Relaxed point defects in Ba4HfO6 (R-3c)

Each is one defect in a periodic cell, named by the atoms that it adds and removes. Nearby atoms may have rearranged, and its site needn't be the most stable one. Unless it was free, the lattice is the bulk crystal's, which may come from another functional.

La in place of one Ba atom (Ba23Hf6LaO36, charge +1), loosely relaxed in r2SCAN:
66
Lattice="5.1954 8.9987 0 10.3908 0 0 0 0 -12.9094" pbc="T T T"
Hf 0.002 0 -12.868
O 9.381 4.599 -11.994
O 12.111 5.82 -11.994
O 9.693 7.578 -11.996
Ba 5.198 3.002 -11.833
Ba 11.849 3.017 -11.804
Ba 7.094 6.228 -11.808
Ba 12.251 8.751 -11.801
O 1.646 0.173 -11.493
O 9.424 1.336 -11.494
O 4.533 7.487 -11.493
Hf 10.394 6 -10.76
O 6.21 1.618 -9.834
O 3.492 2.815 -9.833
O 5.887 4.571 -9.833
Ba 3.769 0.005 -9.686
La 10.387 -0.001 -9.692
Ba 8.512 3.253 -9.685
Ba 13.701 5.744 -9.682
O 11.082 4.43 -9.539
O 8.69 6.186 -9.538
O 11.405 7.385 -9.539
Hf 5.198 3 -8.611
O 9.729 1.506 -7.883
O 14.621 7.665 -7.879
O 6.833 8.824 -7.885
Ba 7.057 0.251 -7.57
Ba 1.892 2.775 -7.562
Ba 6.655 5.971 -7.56
Ba 10.394 6.001 -7.537
O 4.494 1.422 -7.378
O 6.917 3.177 -7.378
O 4.185 4.398 -7.378
Hf 0.002 0 -6.5
O 11.422 4.623 -5.523
O 8.685 5.798 -5.522
O 11.072 7.58 -5.522
Ba 5.198 2.999 -5.393
Ba 8.951 3.013 -5.398
Ba 13.706 6.243 -5.394
Ba 8.52 8.742 -5.395
O 8.707 0.185 -5.307
O 1.007 1.372 -5.309
O 5.882 7.445 -5.308
Hf 10.393 6.001 -4.304
O 4.17 1.604 -3.382
O 6.917 2.805 -3.382
O 4.508 4.587 -3.383
Ba 0.003 0.002 -3.233
Ba 1.89 3.26 -3.233
Ba 7.078 5.744 -3.232
Ba 11.825 8.994 -3.231
O 9.702 4.412 -3.08
O 12.116 6.193 -3.08
O 9.365 7.392 -3.078
Hf 5.198 2.998 -2.157
O 11.075 1.554 -1.154
O 6.2 7.629 -1.154
O 13.9 8.816 -1.154
Ba 3.328 0.255 -1.069
Ba 8.502 2.757 -1.067
Ba 3.754 5.994 -1.071
Ba 10.395 5.996 -1.072
O 5.875 1.419 -0.937
O 3.491 3.203 -0.939
O 6.225 4.38 -0.941

La in place of one Hf atom (Ba24Hf5LaO36, charge -1), loosely relaxed in r2SCAN:
66
Lattice="5.1954 8.9987 0 10.3908 0 0 0 0 -12.9094" pbc="T T T"
O 9.353 4.635 -12.009
O 12.082 5.778 -12.014
O 9.733 7.573 -12.013
Ba 5.191 3.003 -11.791
Ba 11.858 3.028 -11.838
Ba 7.099 6.218 -11.84
Ba 12.227 8.75 -11.834
O 1.927 0.337 -11.509
O 9.134 1.499 -11.506
O 4.528 7.155 -11.512
Hf 10.391 5.997 -10.783
O 6.149 1.588 -9.779
O 3.492 2.879 -9.775
O 5.939 4.533 -9.777
Ba 3.766 0.006 -9.652
Ba 5.194 8.993 -9.685
Ba 8.506 3.259 -9.642
O 11.053 4.408 -9.559
Ba 13.701 5.739 -9.649
O 8.684 6.22 -9.559
O 11.433 7.369 -9.558
Hf 5.196 3 -8.561
O 9.719 1.573 -7.679
O 14.561 7.621 -7.675
O 6.898 8.797 -7.678
Ba 10.387 5.996 -7.566
Ba 7.08 0.248 -7.532
Ba 1.87 2.756 -7.527
Ba 6.647 5.998 -7.53
O 4.478 1.434 -7.323
O 6.909 3.159 -7.32
O 4.2 4.403 -7.321
Hf 5.197 8.997 -6.454
O 11.384 4.596 -5.589
O 8.675 5.84 -5.586
O 11.109 7.562 -5.588
Ba 8.943 2.999 -5.382
Ba 13.715 6.241 -5.374
Ba 8.508 8.753 -5.378
Ba 5.194 2.996 -5.344
O 8.69 0.2 -5.233
O 1.026 1.374 -5.23
O 5.869 7.422 -5.23
Hf 10.39 5.999 -4.347
O 6.902 2.78 -3.352
O 4.535 4.587 -3.351
O 4.152 1.627 -3.348
Ba 1.885 3.265 -3.263
Ba 7.081 5.742 -3.258
Ba 11.824 8.995 -3.262
Ba 10.387 0.001 -3.224
O 9.644 4.466 -3.133
O 12.091 6.12 -3.129
O 9.439 7.413 -3.13
Hf 5.197 2.999 -2.125
O 11.057 1.842 -1.401
O 6.454 7.504 -1.402
O 13.656 8.657 -1.397
Ba 3.36 0.247 -1.065
Ba 8.49 2.784 -1.073
Ba 3.73 5.966 -1.074
Ba 10.387 5.992 -1.118
O 5.857 1.424 -0.895
O 3.504 3.216 -0.898
O 6.232 4.361 -0.897
La 10.39 0.001 0
